Relaxed structures from a DFT study of interstitial B at the 1/2⟨110⟩ 60° dislocation in Al (Fm-3m)

They can include metastable forms and reference structures, such as a clean host or a free molecule. Learned potentials proposed many of the starting structures, and made any amorphous part.

The defect in the dipole's cell (Al630B), relaxed in PBEsol with the first 417 atoms held:
631
Lattice="43.3893 0 -0.7098 1.2841 27.7781 0.7352 0 0 8.5178" pbc="T T T"
Al 42.283 10.453 -0.291
Al 39.009 12.646 -0.262
Al 40.767 8.048 -0.192
Al 37.442 10.248 -0.186
Al 34.174 12.468 -0.155
Al 36.067 0.99 -0.058
Al 32.639 3.179 -0.118
Al 37.671 3.33 -0.068
Al 29.294 5.449 -0.14
Al 34.268 5.519 -0.109
Al 39.254 5.678 -0.104
Al 26.018 7.792 -0.125
Al 30.944 7.769 -0.119
Al 21.109 7.94 -0.125
Al 35.867 7.873 -0.133
Al 27.684 10.086 -0.096
Al 32.569 10.109 -0.125
Al 22.811 10.21 -0.08
Al 41.154 1.187 -0.003
Al 42.734 3.523 -0.03
Al 2.209 8.272 0.344
Al 3.698 10.674 0.251
Al 0.896 5.864 0.652
Al 2.873 1.386 0.794
Al 4.491 3.717 0.83
Al 37.713 21.954 0.808
Al 39.265 24.295 0.781
Al 44.328 24.488 0.819
Al 40.845 26.63 0.753
Al 41.233 19.77 0.943
Al 42.745 22.14 0.854
Al 8.019 1.49 0.991
Al 42.991 15.171 1.014
Al 39.718 17.365 1.043
Al 13.153 1.408 1.09
Al 9.747 3.768 1.118
Al 6.125 5.994 1.135
Al 41.42 12.756 1.096
Al 38.171 14.949 1.142
Al 36.403 19.545 1.119
Al 14.944 3.61 1.175
Al 43.195 8.152 1.166
Al 39.868 10.345 1.187
Al 36.594 12.546 1.214
Al 35.153 3.246 1.332
Al 31.78 5.468 1.298
Al 36.758 5.592 1.316
Al 16.768 5.804 1.251
Al 41.759 5.77 1.322
Al 11.492 6.012 1.274
Al 28.48 7.762 1.299
Al 33.406 7.808 1.298
Al 23.559 7.853 1.292
Al 18.676 8.045 1.302
Al 38.322 7.954 1.264
Al 13.914 8.303 1.338
Al 25.244 10.131 1.331
Al 30.127 10.079 1.312
Al 35.008 10.167 1.269
Al 31.75 12.417 1.305
Al 33.348 14.775 1.278
Al 38.609 1.086 1.392
Al 40.196 3.424 1.367
Al 9.278 8.399 1.398
Al 20.391 10.314 1.353
Al 15.6 10.571 1.396
Al 17.28 12.84 1.433
Al 10.841 10.766 1.463
Al 12.485 13.056 1.479
Al 14.131 15.335 1.505
Al 9.285 15.421 1.545
Al 2.543 26.828 1.519
Al 4.59 8.361 1.597
Al 6.091 10.733 1.584
Al 7.673 13.087 1.55
Al 4.438 15.35 1.617
Al 1.169 17.57 1.647
Al 6.042 17.709 1.586
Al 10.927 17.733 1.557
Al 2.744 19.945 1.594
Al 12.593 20.028 1.586
Al 7.667 20.05 1.58
Al 4.342 22.299 1.57
Al 9.317 22.37 1.6
Al 5.97 24.639 1.578
Al 7.621 26.969 1.622
Al 2.851 12.971 1.67
Al 10.992 24.67 1.651
Al 12.698 26.944 1.728
Al 1.298 10.569 1.763
Al 1.9 3.621 2.147
Al 38.295 26.529 2.14
Al 0.314 1.288 2.159
Al 3.465 5.945 2.217
Al 36.709 24.197 2.152
Al 41.802 24.394 2.223
Al 43.389 26.731 2.198
Al 5.437 1.463 2.298
Al 43.678 19.864 2.326
Al 40.24 22.048 2.268
Al 7.12 3.751 2.441
Al 43.83 12.869 2.449
Al 42.132 17.473 2.403
Al 38.805 19.665 2.425
Al 10.59 1.477 2.476
Al 42.283 10.453 2.548
Al 40.58 15.061 2.495
Al 37.313 17.248 2.538
Al 12.357 3.721 2.583
Al 40.767 8.048 2.648
Al 39.009 12.646 2.577
Al 35.76 14.847 2.631
Al 32.639 3.179 2.722
Al 29.294 5.449 2.7
Al 34.268 5.519 2.73
Al 19.304 5.694 2.663
Al 39.254 5.678 2.736
Al 14.176 5.92 2.684
Al 8.78 6.023 2.666
Al 26.018 7.792 2.714
Al 30.943 7.769 2.72
Al 21.109 7.94 2.714
Al 35.867 7.873 2.706
Al 16.274 8.166 2.736
Al 27.684 10.086 2.743
Al 32.569 10.109 2.714
Al 37.442 10.248 2.653
Al 34.174 12.468 2.684
Al 36.067 0.99 2.781
Al 41.154 1.187 2.837
Al 37.671 3.33 2.771
Al 42.734 3.523 2.809
Al 11.592 8.408 2.785
Al 22.811 10.21 2.76
Al 17.988 10.436 2.791
Al 13.221 10.698 2.846
Al 19.672 12.708 2.832
Al 6.946 8.365 2.88
Al 8.466 10.761 2.934
Al 14.886 12.964 2.875
Al 10.078 13.096 2.929
Al 16.541 15.235 2.907
Al 11.711 15.399 2.942
Al 5.264 13.044 3.023
Al 6.861 15.402 2.995
Al 3.602 17.651 3.031
Al 8.484 17.739 2.988
Al 13.367 17.689 2.969
Al 5.204 20.01 3.003
Al 10.131 20.057 3.002
Al 1.852 22.226 2.984
Al 6.83 22.35 3.002
Al 11.806 22.353 3.037
Al 3.457 24.572 2.968
Al 8.481 24.676 3.034
Al 5.082 26.911 2.983
Al 3.698 10.674 3.091
Al 2.017 15.271 3.087
Al 13.506 24.626 3.097
Al 10.161 26.978 3.105
Al 2.209 8.272 3.184
Al 0.896 5.864 3.491
Al 2.873 1.386 3.633
Al 37.713 21.954 3.647
Al 39.265 24.295 3.62
Al 40.845 26.63 3.592
Al 4.491 3.717 3.669
Al 42.745 22.14 3.694
Al 44.328 24.488 3.658
Al 8.019 1.49 3.83
Al 41.233 19.77 3.782
Al 13.153 1.408 3.929
Al 41.42 12.756 3.935
Al 42.991 15.171 3.853
Al 39.718 17.365 3.882
Al 14.944 3.61 4.014
Al 9.747 3.768 3.958
Al 6.125 5.994 3.974
Al 43.195 8.152 4.005
Al 39.868 10.345 4.027
Al 38.171 14.949 3.981
Al 36.403 19.545 3.958
Al 31.78 5.468 4.137
Al 16.768 5.804 4.09
Al 11.492 6.012 4.114
Al 28.48 7.762 4.138
Al 33.406 7.808 4.137
Al 23.559 7.853 4.131
Al 18.676 8.045 4.142
Al 38.322 7.954 4.104
Al 35.008 10.167 4.108
Al 31.75 12.417 4.145
Al 36.594 12.546 4.053
Al 33.348 14.775 4.117
Al 38.609 1.086 4.231
Al 35.153 3.246 4.171
Al 40.196 3.424 4.206
Al 36.758 5.592 4.155
Al 41.759 5.77 4.161
Al 13.914 8.303 4.177
Al 9.278 8.399 4.238
Al 25.244 10.131 4.17
Al 30.127 10.079 4.152
Al 20.391 10.314 4.192
Al 15.6 10.571 4.235
Al 10.841 10.766 4.302
Al 17.28 12.84 4.272
Al 12.485 13.056 4.318
Al 14.131 15.335 4.344
Al 4.59 8.361 4.436
Al 6.091 10.733 4.423
Al 7.673 13.087 4.389
Al 9.285 15.421 4.384
Al 6.042 17.709 4.425
Al 10.927 17.733 4.397
Al 2.744 19.945 4.433
Al 12.593 20.028 4.425
Al 7.667 20.05 4.419
Al 4.342 22.299 4.409
Al 9.317 22.37 4.44
Al 5.97 24.639 4.417
Al 2.543 26.828 4.358
Al 2.851 12.971 4.509
Al 4.438 15.35 4.456
Al 1.169 17.57 4.487
Al 10.992 24.67 4.49
Al 7.621 26.969 4.461
Al 1.298 10.569 4.602
Al 12.698 26.944 4.567
Al 0.314 1.288 4.998
Al 1.9 3.621 4.986
Al 36.709 24.197 4.991
Al 38.295 26.529 4.98
Al 43.389 26.731 5.037
Al 5.437 1.463 5.137
Al 3.465 5.945 5.056
Al 40.24 22.048 5.107
Al 41.802 24.394 5.062
Al 42.132 17.473 5.243
Al 43.678 19.864 5.165
Al 10.59 1.477 5.316
Al 7.12 3.751 5.281
Al 43.83 12.869 5.289
Al 40.58 15.061 5.334
Al 38.805 19.665 5.265
Al 12.357 3.721 5.422
Al 42.283 10.453 5.387
Al 39.009 12.646 5.417
Al 37.313 17.248 5.377
Al 29.294 5.449 5.539
Al 19.304 5.694 5.502
Al 14.176 5.92 5.523
Al 8.78 6.023 5.506
Al 35.867 7.873 5.545
Al 40.767 8.048 5.487
Al 37.442 10.248 5.493
Al 34.174 12.468 5.523
Al 35.76 14.847 5.471
Al 36.067 0.99 5.62
Al 32.639 3.179 5.561
Al 37.671 3.33 5.61
Al 42.734 3.523 5.648
Al 34.268 5.519 5.57
Al 39.254 5.678 5.575
Al 26.018 7.792 5.553
Al 30.944 7.769 5.56
Al 21.109 7.94 5.553
Al 16.274 8.166 5.576
Al 11.592 8.408 5.624
Al 27.684 10.086 5.582
Al 32.569 10.109 5.554
Al 22.811 10.21 5.599
Al 17.988 10.436 5.63
Al 41.154 1.187 5.676
Al 6.946 8.365 5.72
Al 13.221 10.698 5.685
Al 19.672 12.708 5.671
Al 14.886 12.964 5.714
Al 16.541 15.235 5.746
Al 8.466 10.761 5.773
Al 10.078 13.096 5.768
Al 6.861 15.402 5.835
Al 11.711 15.399 5.781
Al 8.484 17.739 5.827
Al 13.367 17.689 5.809
Al 5.204 20.01 5.842
Al 10.131 20.057 5.841
Al 1.852 22.226 5.823
Al 6.83 22.35 5.841
Al 3.457 24.572 5.807
Al 5.082 26.911 5.823
Al 3.698 10.674 5.93
Al 5.264 13.044 5.863
Al 2.017 15.271 5.926
Al 3.602 17.651 5.871
Al 11.806 22.353 5.877
Al 13.506 24.626 5.936
Al 8.481 24.676 5.873
Al 10.161 26.978 5.945
Al 2.209 8.272 6.023
Al 0.896 5.864 6.33
Al 40.845 26.63 6.432
Al 2.873 1.386 6.472
Al 4.491 3.717 6.508
Al 37.713 21.954 6.486
Al 42.745 22.14 6.533
Al 39.265 24.295 6.459
Al 44.328 24.488 6.497
Al 41.233 19.77 6.622
Al 8.019 1.49 6.669
Al 42.991 15.171 6.692
Al 39.718 17.365 6.722
Al 13.153 1.408 6.769
Al 9.747 3.768 6.797
Al 6.125 5.994 6.814
Al 43.195 8.152 6.845
Al 41.42 12.756 6.775
Al 38.171 14.949 6.82
Al 36.403 19.545 6.797
Al 14.944 3.61 6.853
Al 16.768 5.804 6.929
Al 38.322 7.954 6.943
Al 35.008 10.167 6.948
Al 39.868 10.345 6.866
Al 36.594 12.546 6.893
Al 35.153 3.246 7.01
Al 40.196 3.424 7.046
Al 31.78 5.468 6.976
Al 36.758 5.592 6.995
Al 41.759 5.77 7
Al 11.493 6.012 6.953
Al 28.48 7.762 6.977
Al 33.406 7.808 6.976
Al 23.559 7.853 6.971
Al 18.676 8.045 6.981
Al 13.914 8.303 7.016
Al 25.244 10.131 7.01
Al 30.127 10.079 6.991
Al 20.391 10.314 7.032
Al 31.75 12.417 6.984
Al 33.348 14.775 6.956
Al 38.609 1.086 7.071
Al 9.278 8.399 7.077
Al 15.6 10.571 7.074
Al 10.841 10.766 7.142
Al 17.28 12.84 7.112
Al 7.673 13.087 7.228
Al 12.485 13.056 7.157
Al 14.131 15.335 7.183
Al 9.285 15.421 7.223
Al 10.927 17.733 7.236
Al 4.342 22.299 7.248
Al 2.543 26.828 7.197
Al 4.59 8.361 7.275
Al 6.091 10.733 7.262
Al 2.851 12.971 7.348
Al 4.438 15.35 7.295
Al 1.169 17.57 7.326
Al 6.042 17.709 7.265
Al 2.744 19.945 7.273
Al 12.593 20.028 7.264
Al 7.667 20.05 7.258
Al 9.317 22.37 7.279
Al 5.97 24.639 7.256
Al 10.992 24.67 7.33
Al 7.621 26.969 7.301
Al 1.298 10.569 7.442
Al 12.698 26.944 7.406
Al 0.314 1.288 7.838
Al 1.9 3.621 7.826
Al 36.709 24.197 7.831
Al 38.295 26.529 7.819
Al 3.465 5.945 7.895
Al 40.24 22.048 7.947
Al 41.802 24.394 7.901
Al 43.389 26.731 7.876
Al 5.437 1.463 7.977
Al 43.678 19.864 8.005
Al 7.12 3.751 8.12
Al 43.83 12.869 8.128
Al 42.132 17.473 8.082
Al 38.805 19.665 8.104
Al 10.59 1.477 8.155
Al 40.58 15.061 8.174
Al 37.313 17.248 8.217
Al 12.357 3.721 8.262
Al 19.304 5.694 8.341
Al 8.78 6.023 8.345
Al 35.76 14.847 8.31
Al 14.176 5.92 8.362
Al 16.274 8.166 8.415
Al 11.592 8.408 8.464
Al 17.988 10.436 8.47
Al 13.221 10.698 8.524
Al 19.672 12.708 8.511
Al 6.946 8.365 8.559
Al 8.466 10.761 8.613
Al 14.886 12.964 8.553
Al 10.078 13.096 8.607
Al 16.541 15.235 8.586
Al 11.711 15.399 8.621
Al 13.367 17.689 8.648
Al 3.457 24.572 8.647
Al 5.264 13.044 8.702
Al 6.861 15.402 8.674
Al 3.602 17.651 8.71
Al 8.484 17.739 8.667
Al 5.204 20.01 8.681
Al 10.131 20.057 8.68
Al 1.852 22.226 8.663
Al 6.83 22.35 8.681
Al 11.806 22.353 8.716
Al 8.481 24.676 8.713
Al 5.082 26.911 8.662
Al 2.017 15.271 8.766
Al 13.506 24.626 8.776
Al 10.161 26.978 8.784
Al 25.932 0.879 -0.254
Al 20.834 1.05 -0.304
Al 31.006 0.863 -0.153
Al 27.622 3.158 -0.182
Al 22.586 3.264 -0.229
Al 24.313 5.513 -0.168
Al 29.326 12.397 -0.083
Al 30.937 14.734 -0.087
Al 24.481 12.481 -0.044
Al 26.126 14.76 -0.018
Al 29.318 19.426 0.065
Al 27.295 21.801 0.191
B 25.41 22.947 0.234
Al 23.62 24.217 0.289
Al 32.531 21.825 0.367
Al 28.984 24.077 0.378
Al 25.483 26.453 0.382
Al 30.624 26.352 0.492
Al 34.141 24.111 0.643
Al 35.748 26.438 0.67
Al 23.378 0.945 1.135
Al 18.276 1.175 1.106
Al 28.463 0.855 1.212
Al 25.106 3.187 1.209
Al 20.054 3.372 1.18
Al 21.814 5.596 1.242
Al 34.911 17.143 1.21
Al 33.535 0.912 1.32
Al 30.131 3.149 1.271
Al 26.805 5.467 1.265
Al 26.902 12.416 1.357
Al 22.07 12.578 1.394
Al 28.531 14.724 1.37
Al 23.721 14.847 1.424
Al 30.137 17.059 1.363
Al 31.659 19.446 1.416
Al 18.935 15.109 1.468
Al 25.385 17.1 1.458
Al 20.611 17.373 1.509
Al 15.796 17.609 1.54
Al 26.989 19.432 1.518
Al 22.317 19.636 1.561
Al 17.494 19.879 1.584
Al 19.295 22.125 1.639
Al 14.295 22.304 1.631
Al 24.298 21.812 1.675
Al 29.915 21.797 1.665
Al 21.091 24.328 1.71
Al 16.026 24.552 1.694
Al 26.362 24.125 1.786
Al 28.057 26.354 1.841
Al 22.914 26.51 1.785
Al 17.786 26.766 1.764
Al 31.531 24.081 1.888
Al 33.19 26.369 2.012
Al 35.154 21.87 2.096
Al 20.828 1.06 2.532
Al 15.717 1.298 2.522
Al 25.916 0.866 2.586
Al 22.585 3.273 2.611
Al 17.51 3.487 2.596
Al 30.999 0.859 2.687
Al 27.617 3.15 2.658
Al 24.314 5.517 2.672
Al 32.515 17.084 2.716
Al 34.018 19.453 2.701
Al 29.326 12.398 2.756
Al 24.479 12.479 2.795
Al 26.127 14.749 2.82
Al 30.936 14.734 2.752
Al 27.764 17.05 2.832
Al 21.327 14.972 2.867
Al 22.998 17.232 2.903
Al 18.212 17.503 2.947
Al 29.315 19.424 2.905
Al 24.683 19.472 2.964
Al 19.921 19.767 2.996
Al 15.048 19.966 3.007
Al 27.266 21.785 3.064
Al 21.805 22.011 3.06
Al 16.785 22.225 3.057
Al 18.548 24.452 3.12
Al 32.525 21.827 3.206
Al 28.928 24.069 3.217
Al 23.644 24.198 3.158
Al 25.459 26.391 3.217
Al 20.341 26.641 3.191
Al 15.238 26.868 3.172
Al 30.617 26.344 3.333
Al 34.144 24.109 3.481
Al 35.747 26.437 3.509
Al 18.274 1.177 3.947
Al 28.449 0.84 4.048
Al 23.38 0.953 3.968
Al 25.107 3.193 4.048
Al 20.054 3.372 4.019
Al 34.912 17.143 4.049
Al 30.128 3.145 4.11
Al 26.805 5.466 4.104
Al 21.815 5.595 4.082
Al 33.535 0.912 4.158
Al 26.902 12.417 4.198
Al 22.069 12.58 4.232
Al 28.532 14.724 4.212
Al 30.138 17.059 4.203
Al 23.72 14.84 4.266
Al 18.937 15.112 4.307
Al 25.381 17.088 4.294
Al 20.615 17.378 4.346
Al 31.654 19.453 4.257
Al 15.797 17.61 4.38
Al 26.995 19.386 4.359
Al 22.325 19.652 4.399
Al 17.494 19.879 4.424
Al 24.5 21.877 4.447
Al 29.898 21.808 4.5
Al 19.286 22.124 4.477
Al 14.294 22.303 4.47
Al 21.096 24.327 4.543
Al 16.02 24.551 4.533
Al 26.265 24.062 4.554
Al 22.902 26.527 4.617
Al 17.784 26.763 4.605
Al 31.541 24.08 4.724
Al 28.019 26.325 4.687
Al 35.161 21.868 4.936
Al 33.194 26.367 4.851
Al 25.913 0.865 5.424
Al 20.827 1.058 5.377
Al 15.716 1.298 5.362
Al 22.585 3.273 5.449
Al 17.51 3.487 5.437
Al 31.002 0.862 5.524
Al 27.616 3.151 5.494
Al 24.314 5.517 5.511
Al 34.019 19.452 5.537
Al 29.326 12.398 5.596
Al 24.479 12.479 5.635
Al 30.936 14.733 5.591
Al 32.515 17.086 5.554
Al 26.126 14.75 5.661
Al 21.328 14.974 5.706
Al 27.765 17.046 5.677
Al 22.999 17.233 5.741
Al 29.315 19.426 5.747
Al 18.212 17.504 5.786
Al 24.678 19.479 5.789
Al 19.921 19.768 5.834
Al 15.048 19.966 5.847
Al 27.275 21.791 5.837
Al 21.819 22.008 5.883
Al 16.784 22.225 5.897
Al 23.645 24.197 5.925
Al 32.533 21.825 6.043
Al 28.958 24.065 6.05
Al 18.55 24.451 5.96
Al 20.342 26.642 6.03
Al 15.237 26.869 6.013
Al 25.447 26.399 6.057
Al 30.625 26.346 6.169
Al 34.148 24.11 6.322
Al 35.747 26.438 6.349
Al 23.374 0.951 6.805
Al 18.276 1.174 6.789
Al 28.467 0.858 6.885
Al 30.133 3.149 6.949
Al 25.106 3.188 6.888
Al 20.056 3.371 6.86
Al 26.804 5.468 6.943
Al 21.816 5.595 6.923
Al 34.912 17.143 6.888
Al 33.537 0.913 6.997
Al 26.902 12.415 7.039
Al 30.138 17.059 7.042
Al 22.069 12.58 7.071
Al 28.532 14.722 7.052
Al 23.721 14.848 7.105
Al 18.936 15.109 7.147
Al 25.385 17.107 7.128
Al 31.659 19.447 7.093
Al 20.612 17.373 7.185
Al 15.797 17.61 7.218
Al 26.986 19.439 7.199
Al 22.316 19.638 7.238
Al 24.346 21.818 7.234
Al 17.495 19.879 7.264
Al 29.922 21.798 7.339
Al 19.296 22.125 7.311
Al 14.296 22.304 7.31
Al 26.403 24.156 7.302
Al 21.097 24.327 7.376
Al 16.026 24.551 7.372
Al 17.786 26.765 7.445
Al 28.065 26.36 7.533
Al 22.915 26.51 7.452
Al 31.541 24.08 7.564
Al 33.193 26.37 7.69
Al 35.158 21.869 7.776
Al 15.716 1.299 8.201
Al 17.509 3.487 8.276
Al 32.516 17.083 8.394
Al 34.019 19.452 8.377
Al 21.326 14.967 8.545
Al 27.76 17.066 8.513
Al 22.993 17.228 8.581
Al 18.211 17.503 8.624
Al 24.662 19.434 8.636
Al 19.924 19.768 8.674
Al 15.046 19.966 8.686
Al 21.778 21.999 8.726
Al 16.79 22.225 8.736
Al 18.553 24.449 8.799
Al 20.349 26.636 8.871
Al 15.238 26.868 8.853
